Relaxed structures from a DFT study of these cases:
- V (Im-3m)
- pseudomorphic V on Rh(100)

They can include metastable forms and reference structures, such as a clean host or a free molecule. Learned potentials proposed many of the starting structures, and made any amorphous part.

Whole layers (Rh9V, net moment 2.7 μB), relaxed in r2SCAN+rVV10 with the first 2 atoms held:
10
Lattice="2.6787 0 0 0 2.6787 0 0 0 37.2" pbc="T T F"
Rh 0 0 2
Rh 1.339 1.339 3.894
Rh 0 0 5.781
Rh 1.339 1.339 7.686
Rh 0 0 9.576
Rh 1.339 1.339 11.473
Rh 0 0 13.375
Rh 1.339 1.339 15.233
Rh 0 0 17.256
V 1.339 1.339 18.945

Whole layers (Rh9V, net moment 0.3 μB), relaxed in PBEsol with the first 2 atoms held:
10
Lattice="2.673 0 0 0 2.673 0 0 0 37.1215" pbc="T T F"
Rh 0 0 1.996
Rh 1.337 1.337 3.886
Rh 0 0 5.768
Rh 1.337 1.337 7.668
Rh 0 0 9.554
Rh 1.337 1.337 11.446
Rh 0 0 13.345
Rh 1.337 1.337 15.2
Rh 0 0 17.181
V 1.337 1.337 18.903

Whole layers (Rh9V, net moment 0.3 μB), relaxed in rev-vdW-DF2 with the first 2 atoms held:
10
Lattice="2.6953 0 0 0 2.6953 0 0 0 37.4306" pbc="T T F"
Rh 0 0 2.012
Rh 1.348 1.348 3.918
Rh 0 0 5.815
Rh 1.348 1.348 7.732
Rh 0 0 9.633
Rh 1.348 1.348 11.541
Rh 0 0 13.455
Rh 1.348 1.348 15.326
Rh 0 0 17.329
V 1.348 1.348 19.058

Whole layers (Rh9V, net moment 2.1 μB), relaxed in RPBE with the first 2 atoms held:
10
Lattice="2.725 0 0 0 2.725 0 0 0 37.8443" pbc="T T F"
Rh 0 0 2.035
Rh 1.363 1.363 3.961
Rh 0 0 5.878
Rh 1.363 1.363 7.816
Rh 0 0 9.738
Rh 1.363 1.363 11.668
Rh 0 0 13.603
Rh 1.363 1.363 15.487
Rh 0 0 17.565
V 1.363 1.363 19.238

Whole layers (Rh9V2), relaxed in PBEsol with the first 2 atoms held:
11
Lattice="2.673 0 0 0 2.673 0 0 0 37.1215" pbc="T T F"
Rh 0 0 1.996
Rh 1.337 1.337 3.886
Rh 0.001 0.001 5.768
Rh 1.338 1.338 7.668
Rh 0.002 0.002 9.554
Rh 1.34 1.34 11.444
Rh 0.004 0.004 13.345
Rh 1.341 1.341 15.202
Rh 0.005 0.005 17.18
V 1.342 1.342 18.956
V 0.005 0.005 20.776

Whole layers (Rh9V2), relaxed in PBEsol with the first 2 atoms held:
11
Lattice="2.673 0 0 0 2.673 0 0 0 37.1215" pbc="T T F"
Rh 0 0 1.996
Rh 1.337 1.337 3.886
Rh 0.001 0.001 5.767
Rh 1.339 1.338 7.667
Rh 0.003 0.002 9.552
Rh 1.341 1.34 11.441
Rh 0.004 0.004 13.341
Rh 1.344 1.341 15.2
Rh 0.004 0.005 17.169
V 1.349 1.342 18.957
V 0.327 0.005 20.749

Whole layers (Rh9V2), relaxed in rev-vdW-DF2 with the first 2 atoms held:
11
Lattice="2.6953 0 0 0 2.6953 0 0 0 37.4306" pbc="T T F"
Rh 0 0 2.012
Rh 1.348 1.348 3.918
Rh 2.695 2.695 5.815
Rh 1.347 1.347 7.731
Rh 2.694 2.694 9.632
Rh 1.347 1.347 11.539
Rh 2.694 2.694 13.455
Rh 1.346 1.346 15.327
Rh 2.693 2.693 17.329
V 1.346 1.346 19.106
V 2.692 2.692 20.932

Whole layers (Rh9V2), relaxed in rev-vdW-DF2 with the first 2 atoms held:
11
Lattice="2.6953 0 0 0 2.6953 0 0 0 37.4306" pbc="T T F"
Rh 0 0 2.012
Rh 1.348 1.348 3.918
Rh 0 0 5.814
Rh 1.348 1.348 7.73
Rh 0.001 0.001 9.63
Rh 1.349 1.348 11.536
Rh 0.001 0.001 13.451
Rh 1.352 1.349 15.325
Rh 0 0.001 17.316
V 1.356 1.351 19.108
V 0.346 0.012 20.907

Whole layers (Rh9V2), relaxed in RPBE with the first 2 atoms held:
11
Lattice="2.725 0 0 0 2.725 0 0 0 37.8443" pbc="T T F"
Rh 0 0 2.035
Rh 1.363 1.363 3.961
Rh 2.725 2.725 5.878
Rh 1.362 1.362 7.815
Rh 2.724 2.724 9.737
Rh 1.361 1.361 11.664
Rh 2.724 2.724 13.603
Rh 1.361 1.361 15.493
Rh 2.724 2.724 17.522
V 1.362 1.362 19.319
V 2.724 2.724 21.167

Whole layers (Rh9V2), relaxed in RPBE with the first 2 atoms held:
11
Lattice="2.725 0 0 0 2.725 0 0 0 37.8443" pbc="T T F"
Rh 0 0 2.035
Rh 1.363 1.363 3.961
Rh 0 0 5.878
Rh 1.363 1.363 7.816
Rh 0.001 0 9.738
Rh 1.364 1.363 11.665
Rh 0.002 0 13.603
Rh 1.367 1.363 15.496
Rh 2.725 0 17.515
V 1.372 1.363 19.327
V 0.33 0 21.152

Whole layers (Rh9V2, net moment 1.3 μB), relaxed in r2SCAN+rVV10 with the first 2 atoms held:
11
Lattice="2.6787 0 0 0 2.6787 0 0 0 37.2" pbc="T T F"
Rh 0 0 2
Rh 1.339 1.339 3.894
Rh 0 0 5.78
Rh 1.339 1.339 7.685
Rh 0 0 9.573
Rh 1.339 1.339 11.47
Rh 0 0 13.372
Rh 1.339 1.339 15.235
Rh 0 0 17.231
V 1.339 1.339 18.984
V 2.678 0 20.866

Whole layers (Rh9V3), relaxed in PBEsol with the first 2 atoms held:
12
Lattice="2.673 0 0 0 2.673 0 0 0 37.1215" pbc="T T F"
Rh 0 0 1.996
Rh 1.337 1.337 3.886
Rh 0 0 5.768
Rh 1.337 1.337 7.668
Rh 0.001 0.001 9.553
Rh 1.337 1.337 11.443
Rh 0.002 0.002 13.343
Rh 1.338 1.338 15.201
Rh 0.003 0.003 17.179
V 1.328 1.328 18.938
V 2.546 2.546 20.773
V 0.957 0.957 22.484

Whole layers (Rh9V3), relaxed in rev-vdW-DF2 with the first 2 atoms held:
12
Lattice="2.6953 0 0 0 2.6953 0 0 0 37.4306" pbc="T T F"
Rh 0 0 2.012
Rh 1.348 1.348 3.918
Rh 0 0 5.815
Rh 1.348 1.348 7.731
Rh 0.001 0.001 9.632
Rh 1.349 1.349 11.537
Rh 0.002 0.002 13.453
Rh 1.349 1.349 15.326
Rh 0.003 0.003 17.327
V 1.339 1.339 19.088
V 2.556 2.556 20.913
V 0.948 0.948 22.62

Whole layers (Rh9V3), relaxed in RPBE with the first 2 atoms held:
12
Lattice="2.725 0 0 0 2.725 0 0 0 37.8443" pbc="T T F"
Rh 0 0 2.035
Rh 1.363 1.363 3.961
Rh 0 0 5.878
Rh 1.363 1.363 7.816
Rh 0 0 9.737
Rh 1.363 1.363 11.665
Rh 0.001 0.001 13.602
Rh 1.363 1.363 15.493
Rh 0.003 0.003 17.531
V 1.355 1.355 19.294
V 2.64 2.64 21.175
V 1.061 1.061 22.943

Whole layers (Rh9V3, net moment 1 μB), relaxed in r2SCAN+rVV10 with the first 2 atoms held:
12
Lattice="2.6787 0 0 0 2.6787 0 0 0 37.2" pbc="T T F"
Rh 0 0 2
Rh 1.339 1.339 3.894
Rh 0 2.678 5.78
Rh 1.34 1.339 7.685
Rh 0 2.678 9.574
Rh 1.34 1.338 11.47
Rh 0.001 2.677 13.373
Rh 1.34 1.338 15.233
Rh 0.002 2.678 17.234
V 1.338 1.334 18.963
V 2.652 2.647 20.901
V 1.215 1.208 22.761

Whole layers (Rh9V), relaxed in r2SCAN+rVV10 with the first 2 atoms held:
10
Lattice="2.6787 0 0 0 2.6787 0 0 0 37.2" pbc="T T F"
Rh 0 0 2
Rh 1.339 1.339 3.894
Rh 0 0 5.777
Rh 1.339 1.339 7.682
Rh 0 0 9.576
Rh 1.339 1.339 11.47
Rh 0 0 13.346
Rh 1.339 1.339 15.302
V 0 0 17.121
Rh 1.339 1.339 18.815

Whole layers (Rh9V), relaxed in PBEsol with the first 2 atoms held:
10
Lattice="2.673 0 0 0 2.673 0 0 0 37.1215" pbc="T T F"
Rh 0 0 1.996
Rh 1.337 1.337 3.886
Rh 0 0 5.766
Rh 1.337 1.337 7.667
Rh 0 0 9.558
Rh 1.337 1.337 11.449
Rh 0 0 13.321
Rh 1.337 1.337 15.267
V 0 0 17.087
Rh 1.337 1.337 18.773

Whole layers (Rh9V), relaxed in rev-vdW-DF2 with the first 2 atoms held:
10
Lattice="2.6953 0 0 0 2.6953 0 0 0 37.4306" pbc="T T F"
Rh 0 0 2.012
Rh 1.348 1.348 3.918
Rh 0 0 5.813
Rh 1.348 1.348 7.73
Rh 0 0 9.637
Rh 1.348 1.348 11.543
Rh 0 0 13.43
Rh 1.348 1.348 15.4
V 0 0 17.222
Rh 1.348 1.348 18.919

Whole layers (Rh9V), relaxed in RPBE with the first 2 atoms held:
10
Lattice="2.725 0 0 0 2.725 0 0 0 37.8443" pbc="T T F"
Rh 0 0 2.035
Rh 1.363 1.363 3.961
Rh 0 0 5.876
Rh 1.363 1.363 7.815
Rh 0 0 9.743
Rh 1.363 1.363 11.67
Rh 0 0 13.577
Rh 1.363 1.363 15.573
V 0 0 17.416
Rh 1.363 1.363 19.128
